Relaxed surfaces of PtVO4 (I41md)

Miller indices refer to the conventional cell with roughly a = 6.4 Å, c = 6.1 Å. A slab's termination, or an adsorbate's site, needn't be the most stable one. Unless it was free, the lattice is the bulk crystal's, which may come from another functional.

A (100) slab with CO added as an adsorbate (1 C, 49 O, 12 Pt and 12 V atoms, net moment 4 μB), relaxed in r2SCAN+U with the first 24 atoms held:
74
Lattice="8.8391 0 0 -0.3325 8.8329 0 0 0 23.4424" pbc="T T F"
O 7.525 3.225 5.984
O 5.557 1.182 6.128
O 0.961 5.594 6.079
O 2.933 7.642 6.056
V 6.576 2.25 6.992
V 1.957 6.617 7.017
O 8.009 0.903 7.139
O 5.183 3.62 7.134
O 3.421 5.308 7.119
O 7.17 5.73 7.145
O 0.587 8.044 7.125
O 2.915 1.308 7.177
O 1.198 2.966 7.158
Pt 3.191 3.31 7.154
O 5.448 7.384 7.164
Pt 7.439 7.735 7.15
Pt 8.655 4.402 7.263
Pt 4.063 8.811 7.292
V 1.044 1.084 7.488
V 5.295 5.505 7.497
O 7.526 3.233 8.456
O 0.904 5.534 8.516
O 2.944 7.644 8.482
O 5.468 1.09 8.574
O 1.093 1.133 9.233
O 5.331 5.543 9.238
O 3.151 3.262 9.287
O 7.42 7.726 9.265
V 5.46 1.082 10.435
Pt -0.001 0.002 10.488
O 3.499 0.872 10.501
O 7.366 1.32 10.484
V 2.171 2.257 10.5
O 5.615 2.992 10.479
Pt 7.589 3.298 10.467
O 0.738 3.529 10.464
Pt 4.236 4.4 10.47
O 7.742 5.301 10.453
V 0.874 5.502 10.488
O 2.777 5.727 10.463
V 6.455 6.703 10.466
O 1.039 7.414 10.468
Pt 3.01 7.709 10.482
O 5.004 7.939 10.492
O 1.089 1.131 11.75
O 3.149 3.283 11.666
O 5.339 5.539 11.709
O 7.427 7.706 11.68
O 5.508 1.121 12.442
O 0.886 5.52 12.377
O 7.515 3.245 12.461
O 2.957 7.642 12.487
V 5.3 5.499 13.447
V 1.044 1.088 13.54
Pt 8.656 4.392 13.647
O 2.946 1.327 13.741
O 1.214 2.986 13.722
Pt 4.076 8.818 13.678
O 7.987 0.876 13.78
Pt 3.202 3.328 13.785
O 5.182 3.62 13.848
O 3.428 5.324 13.826
O 7.17 5.712 13.803
O 5.448 7.376 13.816
Pt 7.437 7.711 13.783
O 0.588 8.003 13.765
V 6.532 2.19 13.923
V 1.981 6.656 13.942
O 0.974 5.59 14.823
O 5.552 1.166 14.88
O 7.549 3.193 14.876
O 2.916 7.663 14.946
C 1.083 1.089 15.87
O 1.14 1.097 16.99

A (100) slab with CO added as an adsorbate (1 C, 49 O, 12 Pt and 12 V atoms, net moment 2 μB), relaxed in r2SCAN+U with the first 24 atoms held:
74
Lattice="8.8391 0 0 -0.3325 8.8329 0 0 0 23.4424" pbc="T T F"
O 7.525 3.225 5.984
O 5.557 1.182 6.128
O 0.961 5.594 6.079
O 2.933 7.642 6.056
V 6.576 2.25 6.992
V 1.957 6.617 7.017
O 8.009 0.903 7.139
O 5.183 3.62 7.134
O 3.421 5.308 7.119
O 7.17 5.73 7.145
O 0.587 8.044 7.125
O 2.915 1.308 7.177
O 1.198 2.966 7.158
Pt 3.191 3.31 7.154
O 5.448 7.384 7.164
Pt 7.439 7.735 7.15
Pt 8.655 4.402 7.263
Pt 4.063 8.811 7.292
V 1.044 1.084 7.488
V 5.295 5.505 7.497
O 7.526 3.233 8.456
O 0.904 5.534 8.516
O 2.944 7.644 8.482
O 5.468 1.09 8.574
O 1.125 1.165 9.225
O 5.298 5.514 9.24
O 7.397 7.711 9.23
O 3.162 3.278 9.324
V 5.462 1.071 10.429
O 1.026 7.402 10.448
Pt 8.484 8.815 10.425
O 3.478 0.883 10.508
O 7.353 1.309 10.466
V 2.183 2.272 10.479
O 5.619 2.994 10.498
Pt 7.588 3.291 10.47
O 0.747 3.508 10.475
Pt 4.245 4.41 10.524
O 7.759 5.288 10.454
V 0.868 5.505 10.493
O 2.779 5.732 10.488
V 6.463 6.698 10.475
Pt 3.001 7.712 10.485
O 4.986 7.961 10.498
O 7.401 7.707 11.61
O 1.051 1.093 11.717
O 5.367 5.568 11.706
O 3.164 3.289 11.78
O 0.876 5.525 12.389
O 5.51 1.123 12.466
O 7.52 3.222 12.466
O 2.932 7.651 12.495
V 1.011 1.058 13.436
V 5.312 5.518 13.455
O 1.17 2.95 13.722
Pt 8.629 4.397 13.655
O 3.422 5.323 13.743
Pt 4.072 8.805 13.695
O 2.897 1.295 13.754
Pt 3.18 3.321 13.79
O 5.17 3.636 13.781
O 7.163 5.722 13.815
O 5.447 7.376 13.847
O 7.992 0.872 13.922
V 6.563 2.124 13.932
V 1.923 6.688 13.95
O 0.578 8.019 13.9
Pt 7.429 7.711 13.961
O 0.985 5.559 14.838
O 5.505 1.19 14.908
O 7.487 3.234 14.869
O 2.948 7.608 14.947
C 3.159 3.324 15.665
O 3.146 3.324 16.792

A (100) slab with H2O added as an adsorbate (2 H, 49 O, 12 Pt and 12 V atoms, net moment 2.2 μB), relaxed in r2SCAN+U with the first 24 atoms held:
75
Lattice="8.8391 0 0 -0.3325 8.8329 0 0 0 23.4424" pbc="T T F"
O 7.525 3.225 5.984
O 5.557 1.182 6.128
O 0.961 5.594 6.079
O 2.933 7.642 6.056
V 6.576 2.25 6.992
V 1.957 6.617 7.017
O 8.009 0.903 7.139
O 5.183 3.62 7.134
O 3.421 5.308 7.119
O 7.17 5.73 7.145
O 0.587 8.044 7.125
O 2.915 1.308 7.177
O 1.198 2.966 7.158
Pt 3.191 3.31 7.154
O 5.448 7.384 7.164
Pt 7.439 7.735 7.15
Pt 8.655 4.402 7.263
Pt 4.063 8.811 7.292
V 1.044 1.084 7.488
V 5.295 5.505 7.497
O 7.526 3.233 8.456
O 0.904 5.534 8.516
O 2.944 7.644 8.482
O 5.468 1.09 8.574
O 1.091 1.089 9.235
O 5.377 5.563 9.232
O 3.187 3.239 9.266
O 7.433 7.706 9.297
V 5.468 1.068 10.405
O 0.751 3.515 10.434
O 2.79 5.712 10.432
O 3.53 0.857 10.514
O 7.381 1.302 10.468
V 2.207 2.272 10.476
O 5.628 2.973 10.5
Pt 7.604 3.276 10.468
Pt 4.249 4.385 10.452
O 7.748 5.285 10.499
V 0.893 5.478 10.508
V 6.473 6.68 10.497
O 1.051 7.397 10.506
Pt 3.025 7.694 10.471
O 5.016 7.934 10.494
Pt -0.321 8.821 10.51
O 3.139 3.287 11.632
O 1.129 1.143 11.749
O 5.297 5.527 11.73
O 7.408 7.724 11.738
O 0.944 5.447 12.387
O 5.581 1.121 12.482
O 7.606 3.143 12.463
O 3.029 7.616 12.493
V 1.111 1.058 13.488
V 5.344 5.446 13.46
Pt -0.149 4.328 13.65
O 7.215 5.656 13.633
Pt 7.531 7.652 13.747
O 0.68 7.953 13.726
Pt 4.162 8.81 13.703
O 5.533 7.34 13.796
O 8.093 0.81 13.894
O 2.99 1.28 13.858
V 6.554 2.161 13.938
O 1.236 2.915 13.886
Pt 3.215 3.27 13.924
O 5.209 3.592 13.89
O 3.386 5.281 13.906
V 2.153 6.659 13.874
O 5.602 1.124 14.921
O 7.568 3.178 14.874
O 0.885 5.595 14.921
O 2.98 7.632 14.948
H 0.213 6.181 15.376
O 7.707 7.311 15.68
H 7.875 8.158 16.112

A (100) slab with H2O added as an adsorbate (2 H, 49 O, 12 Pt and 12 V atoms, net moment 2 μB), relaxed in r2SCAN+U with the first 24 atoms held:
75
Lattice="8.8391 0 0 -0.3325 8.8329 0 0 0 23.4424" pbc="T T F"
O 7.525 3.225 5.984
O 5.557 1.182 6.128
O 0.961 5.594 6.079
O 2.933 7.642 6.056
V 6.576 2.25 6.992
V 1.957 6.617 7.017
O 8.009 0.903 7.139
O 5.183 3.62 7.134
O 3.421 5.308 7.119
O 7.17 5.73 7.145
O 0.587 8.044 7.125
O 2.915 1.308 7.177
O 1.198 2.966 7.158
Pt 3.191 3.31 7.154
O 5.448 7.384 7.164
Pt 7.439 7.735 7.15
Pt 8.655 4.402 7.263
Pt 4.063 8.811 7.292
V 1.044 1.084 7.488
V 5.295 5.505 7.497
O 7.526 3.233 8.456
O 0.904 5.534 8.516
O 2.944 7.644 8.482
O 5.468 1.09 8.574
O 1.08 1.084 9.236
O 5.389 5.561 9.231
O 3.188 3.236 9.258
O 7.442 7.696 9.303
V 5.473 1.074 10.421
O 0.751 3.532 10.433
Pt 4.246 4.382 10.444
O 2.788 5.71 10.427
O 3.529 0.854 10.518
O 7.384 1.307 10.469
V 2.22 2.261 10.471
O 5.628 2.973 10.502
Pt 7.607 3.283 10.471
O 7.751 5.292 10.506
V 0.896 5.476 10.483
V 6.454 6.68 10.489
O 1.053 7.399 10.512
Pt 3.025 7.691 10.486
O 5.019 7.916 10.491
Pt -0.32 8.825 10.515
O 3.124 3.298 11.623
O 1.121 1.165 11.731
O 5.307 5.512 11.718
O 7.4 7.732 11.756
O 0.961 5.469 12.405
O 5.561 1.088 12.467
O 7.599 3.157 12.465
O 3.018 7.584 12.491
V 5.326 5.438 13.445
V 1.106 1.06 13.469
Pt -0.14 4.334 13.655
O 7.213 5.659 13.655
Pt 7.518 7.662 13.706
O 0.656 7.988 13.708
Pt 4.12 8.773 13.691
O 2.968 1.259 13.835
O 5.511 7.322 13.791
O 8.079 0.818 13.871
V 6.525 2.165 13.935
O 1.239 2.915 13.879
Pt 3.222 3.252 13.937
O 5.211 3.568 13.885
O 3.436 5.255 13.916
V 2.063 6.539 13.935
O 5.596 1.109 14.909
O 7.57 3.161 14.872
O 0.916 5.62 14.882
O 2.936 7.612 14.918
H 8.527 6.746 15.742
O 7.753 7.367 15.752
H 8.046 8.197 16.155

A (100) slab with H2O added as an adsorbate (2 H, 49 O, 12 Pt and 12 V atoms, net moment 4 μB), relaxed in r2SCAN+U with the first 24 atoms held:
75
Lattice="8.8391 0 0 -0.3325 8.8329 0 0 0 23.4424" pbc="T T F"
O 7.525 3.225 5.984
O 5.557 1.182 6.128
O 0.961 5.594 6.079
O 2.933 7.642 6.056
V 6.576 2.25 6.992
V 1.957 6.617 7.017
O 8.009 0.903 7.139
O 5.183 3.62 7.134
O 3.421 5.308 7.119
O 7.17 5.73 7.145
O 0.587 8.044 7.125
O 2.915 1.308 7.177
O 1.198 2.966 7.158
Pt 3.191 3.31 7.154
O 5.448 7.384 7.164
Pt 7.439 7.735 7.15
Pt 8.655 4.402 7.263
Pt 4.063 8.811 7.292
V 1.044 1.084 7.488
V 5.295 5.505 7.497
O 7.526 3.233 8.456
O 0.904 5.534 8.516
O 2.944 7.644 8.482
O 5.468 1.09 8.574
O 1.098 1.126 9.234
O 5.336 5.54 9.238
O 3.155 3.255 9.289
O 7.428 7.72 9.265
V 5.462 1.078 10.431
Pt 0.003 0 10.492
O 3.505 0.869 10.509
O 7.37 1.317 10.477
V 2.169 2.252 10.505
O 5.617 2.988 10.485
Pt 7.591 3.295 10.466
O 0.739 3.523 10.453
Pt 4.237 4.398 10.468
O 7.743 5.297 10.458
V 0.878 5.498 10.487
O 2.78 5.724 10.453
V 6.46 6.7 10.464
O 1.042 7.411 10.478
Pt 3.014 7.707 10.481
O 5.007 7.937 10.484
O 3.148 3.287 11.663
O 5.33 5.546 11.709
O 7.42 7.712 11.68
O 1.081 1.136 11.757
O 5.536 1.106 12.446
O 0.897 5.496 12.368
O 7.531 3.224 12.458
O 2.982 7.628 12.485
V 5.298 5.498 13.447
V 1.056 1.094 13.559
Pt 8.655 4.384 13.638
O 2.962 1.334 13.687
O 1.215 2.983 13.724
O 0.593 7.971 13.69
Pt 4.083 8.82 13.679
O 8.003 0.868 13.831
Pt 3.203 3.33 13.781
O 5.184 3.625 13.834
O 3.421 5.332 13.846
O 7.17 5.706 13.774
Pt 7.442 7.702 13.779
V 6.537 2.18 13.922
V 1.974 6.659 13.926
O 5.452 7.374 13.859
O 0.96 5.604 14.803
O 5.541 1.178 14.888
O 7.538 3.202 14.869
O 2.87 7.707 14.962
O 1.3 0.907 15.726
H 1.979 0.21 15.804
H 0.506 0.571 16.157

A (100) slab (48 O, 12 Pt and 12 V atoms, net moment 4 μB), relaxed in r2SCAN+U with the first 24 atoms held:
72
Lattice="8.8391 0 0 -0.3325 8.8329 0 0 0 23.4424" pbc="T T F"
O 7.525 3.225 5.984
O 5.557 1.182 6.128
O 0.961 5.594 6.079
O 2.933 7.642 6.056
V 6.576 2.25 6.992
V 1.957 6.617 7.017
O 8.009 0.903 7.139
O 5.183 3.62 7.134
O 3.421 5.308 7.119
O 7.17 5.73 7.145
O 0.587 8.044 7.125
O 2.915 1.308 7.177
O 1.198 2.966 7.158
Pt 3.191 3.31 7.154
O 5.448 7.384 7.164
Pt 7.439 7.735 7.15
Pt 8.655 4.402 7.263
Pt 4.063 8.811 7.292
V 1.044 1.084 7.488
V 5.295 5.505 7.497
O 7.526 3.233 8.456
O 0.904 5.534 8.516
O 2.944 7.644 8.482
O 5.468 1.09 8.574
O 1.09 1.132 9.229
O 5.333 5.547 9.239
O 3.16 3.274 9.283
O 7.413 7.721 9.264
V 5.456 1.082 10.443
O 3.492 0.876 10.495
O 7.362 1.317 10.483
V 2.183 2.275 10.475
O 5.616 2.994 10.481
Pt 7.587 3.297 10.468
O 0.739 3.522 10.457
Pt 4.24 4.406 10.475
O 7.739 5.299 10.455
V 0.873 5.501 10.502
O 2.777 5.729 10.467
V 6.452 6.699 10.475
O 1.034 7.411 10.465
Pt 3.006 7.711 10.482
O 4.999 7.94 10.496
Pt 8.497 8.828 10.475
O 1.086 1.134 11.722
O 3.15 3.284 11.667
O 5.336 5.543 11.711
O 7.426 7.708 11.686
O 5.496 1.121 12.443
O 0.877 5.508 12.373
O 7.522 3.232 12.465
O 2.945 7.647 12.492
V 1.036 1.086 13.463
V 5.294 5.5 13.454
Pt 8.644 4.394 13.653
Pt 4.067 8.818 13.689
O 8.009 0.889 13.83
O 2.911 1.312 13.794
O 1.189 2.965 13.769
Pt 3.179 3.316 13.795
O 5.166 3.621 13.833
O 3.413 5.318 13.813
O 7.166 5.723 13.782
O 5.449 7.383 13.81
Pt 7.442 7.726 13.799
O 0.594 8.039 13.807
V 6.524 2.199 13.933
V 1.991 6.657 13.954
O 0.964 5.6 14.82
O 5.544 1.172 14.882
O 7.518 3.22 14.883
O 2.931 7.642 14.962
